Relaxed crystal structures

Cd8Zn23PtTe32 (P-42m), relaxed in r2SCAN+rVV10:
{"group": "P-42m", "cell": {"a": 12.335, "c": 12.455}, "sites": [["Cd", "4n", 0.2485, 0.2485, 0.4986], ["Cd", "4n", 0.2546, 0.2546, 0.0024], ["Zn", "1a", 0, 0, 0], ["Zn", "1b", 0.5, 0.5, 0.5], ["Zn", "1c", 0, 0, 0.5], ["Zn", "2e", 0.5, 0, 0], ["Zn", "2f", 0.5, 0, 0.5], ["Zn", "8o", 0.0009, 0.2499, 0.7518], ["Zn", "8o", 0.2497, 0.4993, 0.7473], ["Pt", "1d", 0.5, 0.5, 0], ["Te", "4n", 0.1198, 0.1198, 0.6307], ["Te", "4n", 0.1214, 0.1214, 0.1285], ["Te", "4n", 0.3787, 0.3787, 0.6274], ["Te", "4n", 0.3835, 0.3835, 0.1349], ["Te", "8o", 0.1187, 0.3793, 0.3697], ["Te", "8o", 0.1217, 0.3803, 0.8709]]}

Cd8Zn23PtTe32 (P-42m), no spin, relaxed in r2SCAN+rVV10:
{"group": "P-42m", "cell": {"a": 12.331, "c": 12.452}, "sites": [["Cd", "4n", 0.2486, 0.2486, 0.4988], ["Cd", "4n", 0.2547, 0.2547, 1.0025], ["Zn", "1a", 0, 0, 0], ["Zn", "1b", 0.5, 0.5, 0.5], ["Zn", "1c", 0, 0, 0.5], ["Zn", "2e", 0.5, 0, 0], ["Zn", "2f", 0.5, 0, 0.5], ["Zn", "8o", 0.0009, 0.25, 0.7518], ["Zn", "8o", 0.2501, 0.4998, 0.7477], ["Pt", "1d", 0.5, 0.5, 0], ["Te", "4n", 0.1198, 0.1198, 0.6307], ["Te", "4n", 0.1213, 0.1213, 0.1286], ["Te", "4n", 0.3789, 0.3789, 0.6278], ["Te", "4n", 0.3838, 0.3838, 0.1339], ["Te", "8o", 0.1188, 0.3792, 0.3698], ["Te", "8o", 0.1218, 0.3804, 0.8709]]}

Cd8Zn23AuTe32 (P-42m), relaxed in r2SCAN+rVV10:
{"group": "P-42m", "cell": {"a": 12.366, "c": 12.426}, "sites": [["Cd", "4n", 0.25, 0.25, 0.4998], ["Cd", "4n", 0.2512, 0.2512, 0.001], ["Zn", "1a", 0, 0, 0], ["Zn", "1b", 0.5, 0.5, 0.5], ["Zn", "1c", 0, 0, 0.5], ["Zn", "2e", 0.5, 0, 0], ["Zn", "2f", 0.5, 0, 0.5], ["Zn", "8o", 0.0005, 0.2501, 0.7507], ["Zn", "8o", 0.2495, 0.4989, 0.2514], ["Au", "1d", 0.5, 0.5, 0], ["Te", "4n", 0.12, 0.12, 0.1297], ["Te", "4n", 0.1201, 0.1201, 0.63], ["Te", "4n", 0.3778, 0.3778, 0.1347], ["Te", "4n", 0.3797, 0.3797, 0.6297], ["Te", "8o", 0.1189, 0.3793, 0.3708], ["Te", "8o", 0.1209, 0.3802, 0.8702]]}

Cd8Zn23FeTe32 (P-42m), relaxed in r2SCAN+rVV10:
{"group": "P-42m", "cell": {"a": 12.369, "c": 12.405}, "sites": [["Cd", "4n", 0.2496, 0.2496, 0.4999], ["Cd", "4n", 0.2511, 0.2511, 0.0002], ["Zn", "1a", 0, 0, 0], ["Zn", "1b", 0.5, 0.5, 0.5], ["Zn", "1c", 0, 0, 0.5], ["Zn", "2e", 0.5, 0, 0], ["Zn", "2f", 0.5, 0, 0.5], ["Zn", "8o", 0.0001, 0.25, 0.7504], ["Zn", "8o", 0.2498, 0.4998, 0.2508], ["Fe", "1d", 0.5, 0.5, 0], ["Te", "4n", 0.12, 0.12, 0.6302], ["Te", "4n", 0.1206, 0.1206, 0.1295], ["Te", "4n", 0.3796, 0.3796, 0.6293], ["Te", "4n", 0.381, 0.381, 0.1312], ["Te", "8o", 0.1197, 0.3797, 0.3702], ["Te", "8o", 0.1204, 0.3801, 0.8702]]}

Cd8Zn23MnTe32 (P-42m), relaxed in r2SCAN+rVV10:
{"group": "P-42m", "cell": {"a": 12.387, "c": 12.408}, "sites": [["Cd", "4n", 0.2498, 0.2498, 0.0002], ["Cd", "4n", 0.2499, 0.2499, 0.4999], ["Zn", "1a", 0, 0, 0], ["Zn", "1b", 0.5, 0.5, 0.5], ["Zn", "1c", 0, 0, 0.5], ["Zn", "2e", 0.5, 0, 0], ["Zn", "2f", 0.5, 0, 0.5], ["Zn", "8o", 0.0002, 0.2498, 0.7503], ["Zn", "8o", 0.2485, 0.4999, 0.7482], ["Mn", "1d", 0.5, 0.5, 0], ["Te", "4n", 0.1199, 0.1199, 0.1298], ["Te", "4n", 0.1201, 0.1201, 0.6299], ["Te", "4n", 0.3776, 0.3776, 0.134], ["Te", "4n", 0.3797, 0.3797, 0.6295], ["Te", "8o", 0.1192, 0.3794, 0.3707], ["Te", "8o", 0.1203, 0.38, 0.8702]]}

Cd8Zn23CrTe32 (P-42m), relaxed in r2SCAN+rVV10:
{"group": "P-42m", "cell": {"a": 12.362, "c": 12.448}, "sites": [["Cd", "4n", 0.249, 0.249, 0.4991], ["Cd", "4n", 0.2522, 0.2522, 0.0016], ["Zn", "1a", 0, 0, 0], ["Zn", "1b", 0.5, 0.5, 0.5], ["Zn", "1c", 0, 0, 0.5], ["Zn", "2e", 0.5, 0, 0], ["Zn", "2f", 0.5, 0, 0.5], ["Zn", "8o", 0.0006, 0.2498, 0.7511], ["Zn", "8o", 0.2485, 0.4995, 0.747], ["Cr", "1d", 0.5, 0.5, 0], ["Te", "4n", 0.1199, 0.1199, 0.6303], ["Te", "4n", 0.1206, 0.1206, 0.1291], ["Te", "4n", 0.3791, 0.3791, 0.6282], ["Te", "4n", 0.3797, 0.3797, 0.1363], ["Te", "8o", 0.1186, 0.3792, 0.3705], ["Te", "8o", 0.121, 0.3801, 0.8706]]}

Cd8Zn23PdTe32 (P-42m), relaxed in r2SCAN+rVV10:
{"group": "P-42m", "cell": {"a": 12.334, "c": 12.463}, "sites": [["Cd", "4n", 0.2485, 0.2485, 0.4987], ["Cd", "4n", 0.2545, 0.2545, 0.0024], ["Zn", "1a", 0, 0, 0], ["Zn", "1b", 0.5, 0.5, 0.5], ["Zn", "1c", 0, 0, 0.5], ["Zn", "2e", 0.5, 0, 0], ["Zn", "2f", 0.5, 0, 0.5], ["Zn", "8o", 0.0009, 0.25, 0.7519], ["Zn", "8o", 0.2494, 0.4995, 0.747], ["Pd", "1d", 0.5, 0.5, 0], ["Te", "4n", 0.1197, 0.1197, 0.6307], ["Te", "4n", 0.1214, 0.1214, 0.1286], ["Te", "4n", 0.3787, 0.3787, 0.6274], ["Te", "4n", 0.3828, 0.3828, 0.1359], ["Te", "8o", 0.1185, 0.3792, 0.37], ["Te", "8o", 0.1217, 0.3803, 0.8708]]}

AgCd8Zn23Te32 (P-42m), relaxed in r2SCAN+rVV10:
{"group": "P-42m", "cell": {"a": 12.371, "c": 12.427}, "sites": [["Ag", "1a", 0, 0, 0], ["Cd", "4n", 0.249, 0.249, 0.0011], ["Cd", "4n", 0.25, 0.25, 0.5], ["Zn", "1b", 0.5, 0.5, 0.5], ["Zn", "1c", 0, 0, 0.5], ["Zn", "1d", 0.5, 0.5, 0], ["Zn", "2e", 0.5, 0, 0], ["Zn", "2f", 0.5, 0, 0.5], ["Zn", "8o", 0.0018, 0.2508, 0.2518], ["Zn", "8o", 0.2499, 0.4995, 0.7508], ["Te", "4n", 0.1203, 0.1203, 0.6297], ["Te", "4n", 0.1234, 0.1234, 0.136], ["Te", "4n", 0.3802, 0.3802, 0.1297], ["Te", "4n", 0.3799, 0.3799, 0.6301], ["Te", "8o", 0.1197, 0.379, 0.8701], ["Te", "8o", 0.1209, 0.3815, 0.3712]]}

Cd8Zn23CoTe32 (P-42m), relaxed in r2SCAN+rVV10:
{"group": "P-42m", "cell": {"a": 12.37, "c": 12.377}, "sites": [["Cd", "4n", 0.2499, 0.2499, 0.4999], ["Cd", "4n", 0.2509, 0.2509, 0.0004], ["Zn", "1a", 0, 0, 0], ["Zn", "1b", 0.5, 0.5, 0.5], ["Zn", "1c", 0, 0, 0.5], ["Zn", "2e", 0.5, 0, 0], ["Zn", "2f", 0.5, 0, 0.5], ["Zn", "8o", 0, 0.2501, 0.2499], ["Zn", "8o", 0.2507, 0.4999, 0.2494], ["Co", "1d", 0.5, 0.5, 0], ["Te", "4n", 0.1204, 0.1204, 0.1297], ["Te", "4n", 0.1201, 0.1201, 0.63], ["Te", "4n", 0.3798, 0.3798, 0.6298], ["Te", "4n", 0.3823, 0.3823, 0.1279], ["Te", "8o", 0.1204, 0.3801, 0.3698], ["Te", "8o", 0.1203, 0.3799, 0.8702]]}

MgCd8Zn23Te32 (P-42m), relaxed in r2SCAN+rVV10:
{"group": "P-42m", "cell": {"a": 12.396, "c": 12.417}, "sites": [["Mg", "1a", 0, 0, 0], ["Cd", "4n", 0.2501, 0.2501, 0.5001], ["Cd", "4n", 0.251, 0.251, 0.0002], ["Zn", "1b", 0.5, 0.5, 0.5], ["Zn", "1c", 0, 0, 0.5], ["Zn", "1d", 0.5, 0.5, 0], ["Zn", "2e", 0.5, 0, 0], ["Zn", "2f", 0.5, 0, 0.5], ["Zn", "8o", 0.0001, 0.2521, 0.7475], ["Zn", "8o", 0.2502, 0.4997, 0.2497], ["Te", "4n", 0.1203, 0.1203, 0.3705], ["Te", "4n", 0.1248, 0.1248, 0.864], ["Te", "4n", 0.3799, 0.3799, 0.3701], ["Te", "4n", 0.3804, 0.3804, 0.87], ["Te", "8o", 0.12, 0.3798, 0.13], ["Te", "8o", 0.1207, 0.3811, 0.6289]]}

Cd8Zn23CoTe32 (P-42m), relaxed in PBEsol:
{"group": "P-42m", "cell": {"a": 12.327, "c": 12.326}, "sites": [["Cd", "4n", 0.25, 0.25, 0.5001], ["Cd", "4n", 0.2514, 0.2514, 0.0008], ["Zn", "1a", 0, 0, 0], ["Zn", "1b", 0.5, 0.5, 0.5], ["Zn", "1c", 0, 0, 0.5], ["Zn", "2e", 0.5, 0, 0], ["Zn", "2f", 0.5, 0, 0.5], ["Zn", "8o", 0, 0.2503, 0.7503], ["Zn", "8o", 0.2515, 0.4995, 0.2486], ["Co", "1d", 0.5, 0.5, 0], ["Te", "4n", 0.1201, 0.1201, 0.6301], ["Te", "4n", 0.1207, 0.1207, 0.1295], ["Te", "4n", 0.3799, 0.3799, 0.6299], ["Te", "4n", 0.3844, 0.3844, 0.1254], ["Te", "8o", 0.1208, 0.38, 0.3696], ["Te", "8o", 0.1206, 0.38, 0.8704]]}
